Relaxed surfaces of AgPtO3 (Cmmm)

Miller indices refer to the conventional cell with roughly a = 7.3 Å, b = 10.6 Å, c = 3.1 Å. A slab's termination, or an adsorbate's site, needn't be the most stable one. Unless it was free, the lattice is the bulk crystal's, which may come from another functional.

A (110) slab (4 Ag, 12 O and 4 Pt atoms), relaxed in RPBE with the first 8 atoms held:
20
Lattice="3.1793 0 0 0 6.6018 0 0 0 25.1316" pbc="T T F"
O 0 0.019 10.853
Pt 1.59 1.215 11.323
Ag 0 4.516 11.323
O 0 2.412 11.794
O 1.59 0.879 13.338
O 0 4.854 13.453
Ag 0 2.431 14.392
Pt 1.59 5.732 14.392
O 0 2.759 7.274
O 1.59 5.289 7.499
Ag 0 0.052 8.223
Pt 1.59 3.444 8.288
O 1.59 1.532 9.209
O 0 4.178 9.296
O 0 6.56 15.345
O 1.59 4.003 15.446
O 0 2.667 17.189
Pt 1.59 3.918 17.486
Ag 0 0.576 17.706
O 0 5.036 18.061

A (110) slab with O added as an adsorbate (8 Ag, 25 O and 8 Pt atoms), relaxed in RPBE with the first 28 atoms held:
41
Lattice="6.3587 0 0 0 6.6018 0 0 0 25.1316" pbc="T T F"
O 0 2.759 6.024
O 3.179 2.759 6.024
O 1.59 5.289 6.249
O 4.769 5.289 6.249
Ag 0 0.052 6.973
Ag 3.179 0.052 6.973
Pt 1.59 3.444 7.038
Pt 4.769 3.444 7.038
O 1.59 1.532 7.959
O 4.769 1.532 7.959
O 0 4.178 8.046
O 3.179 4.178 8.046
O 0 0.019 9.603
O 3.179 0.019 9.603
Pt 1.59 1.215 10.073
Pt 4.769 1.215 10.073
Ag 0 4.516 10.073
Ag 3.179 4.516 10.073
O 0 2.412 10.544
O 3.179 2.412 10.544
O 1.59 0.879 12.088
O 4.769 0.879 12.088
O 0 4.854 12.203
O 3.179 4.854 12.203
Ag 0 2.431 13.142
Ag 3.179 2.431 13.142
Pt 1.59 5.732 13.142
Pt 4.769 5.732 13.142
O 4.769 3.963 14.145
O -0.001 6.559 14.091
O 3.18 6.559 14.091
O 1.59 4.098 14.294
O 3.203 2.525 15.785
O 6.335 2.525 15.785
Pt 4.769 3.783 16.145
Pt 1.59 3.692 16.301
Ag 0.019 0.443 16.477
Ag 3.16 0.443 16.477
O 3.195 4.871 16.763
O 6.343 4.871 16.763
O 1.59 2.798 17.928

A (110) slab with O added as an adsorbate (8 Ag, 25 O and 8 Pt atoms), relaxed in RPBE with the first 28 atoms held:
41
Lattice="6.3587 0 0 0 6.6018 0 0 0 25.1316" pbc="T T F"
O 0 2.759 6.024
O 3.179 2.759 6.024
O 1.59 5.289 6.249
O 4.769 5.289 6.249
Ag 0 0.052 6.973
Ag 3.179 0.052 6.973
Pt 1.59 3.444 7.038
Pt 4.769 3.444 7.038
O 1.59 1.532 7.959
O 4.769 1.532 7.959
O 0 4.178 8.046
O 3.179 4.178 8.046
O 0 0.019 9.603
O 3.179 0.019 9.603
Pt 1.59 1.215 10.073
Pt 4.769 1.215 10.073
Ag 0 4.516 10.073
Ag 3.179 4.516 10.073
O 0 2.412 10.544
O 3.179 2.412 10.544
O 1.59 0.879 12.088
O 4.769 0.879 12.088
O 0 4.854 12.203
O 3.179 4.854 12.203
Ag 0 2.431 13.142
Ag 3.179 2.431 13.142
Pt 1.59 5.732 13.142
Pt 4.769 5.732 13.142
O 0.001 6.527 14.133
O 3.174 6.562 14.094
O 1.575 4.014 14.188
O 4.716 3.981 14.181
O 0.152 2.682 15.846
O 3.365 2.639 15.964
Pt 1.789 3.876 16.228
Pt 4.933 3.912 16.209
Ag 3.315 0.533 16.448
Ag 0.097 0.669 16.505
O 3.311 5.007 16.825
O 0.169 5.057 16.886
O 5.904 4.356 18.01

A (110) slab with O added as an adsorbate (8 Ag, 25 O and 8 Pt atoms), relaxed in RPBE with the first 28 atoms held:
41
Lattice="6.3587 0 0 0 6.6018 0 0 0 25.1316" pbc="T T F"
O 0 5.036 5.821
O 3.179 5.036 5.821
Ag 0 0.576 6.176
Ag 3.179 0.576 6.176
Pt 1.59 3.918 6.395
Pt 4.769 3.918 6.395
O 0 2.667 6.693
O 3.179 2.667 6.693
O 1.59 4.003 8.435
O 4.769 4.003 8.435
O 0 6.56 8.537
O 3.179 6.56 8.537
Ag 0 2.431 9.489
Ag 3.179 2.431 9.489
Pt 1.59 5.732 9.489
Pt 4.769 5.732 9.489
O 0 4.854 10.428
O 3.179 4.854 10.428
O 1.59 0.879 10.544
O 4.769 0.879 10.544
O 0 2.412 12.088
O 3.179 2.412 12.088
Pt 1.59 1.215 12.558
Pt 4.769 1.215 12.558
Ag 0 4.516 12.558
Ag 3.179 4.516 12.558
O 0 0.019 13.029
O 3.179 0.019 13.029
O 1.579 1.518 14.61
O 4.786 1.58 14.592
O 0.025 4.215 14.643
O 3.137 4.211 14.617
Ag 3.173 0.085 15.629
Pt 1.589 3.322 15.577
Pt 4.757 3.435 15.586
Ag 6.093 0.28 15.872
O 3.206 2.604 16.548
O 4.677 5.181 16.485
O 6.343 2.624 16.583
O 1.817 5.09 16.753
O 0.773 5.691 17.281

A (110) slab with Cl added as an adsorbate (8 Ag, 1 Cl, 24 O and 8 Pt atoms), relaxed in RPBE with the first 28 atoms held:
41
Lattice="6.3587 0 0 0 6.6018 0 0 0 25.1316" pbc="T T F"
O 0 2.759 6.024
O 3.179 2.759 6.024
O 1.59 5.289 6.249
O 4.769 5.289 6.249
Ag 0 0.052 6.973
Ag 3.179 0.052 6.973
Pt 1.59 3.444 7.038
Pt 4.769 3.444 7.038
O 1.59 1.532 7.959
O 4.769 1.532 7.959
O 0 4.178 8.046
O 3.179 4.178 8.046
O 0 0.019 9.603
O 3.179 0.019 9.603
Pt 1.59 1.215 10.073
Pt 4.769 1.215 10.073
Ag 0 4.516 10.073
Ag 3.179 4.516 10.073
O 0 2.412 10.544
O 3.179 2.412 10.544
O 1.59 0.879 12.088
O 4.769 0.879 12.088
O 0 4.854 12.203
O 3.179 4.854 12.203
Ag 0 2.431 13.142
Ag 3.179 2.431 13.142
Pt 1.59 5.732 13.142
Pt 4.769 5.732 13.142
O 4.769 3.958 14.147
O 0 6.565 14.092
O 3.18 6.563 14.092
O 1.59 4.052 14.243
O 3.191 2.532 15.795
O 6.346 2.532 15.793
Pt 4.768 3.788 16.141
Pt 1.589 3.702 16.279
Ag 0.005 0.434 16.463
Ag 3.172 0.434 16.465
O 3.216 4.873 16.767
O 6.32 4.874 16.767
Cl 1.587 2.699 18.407
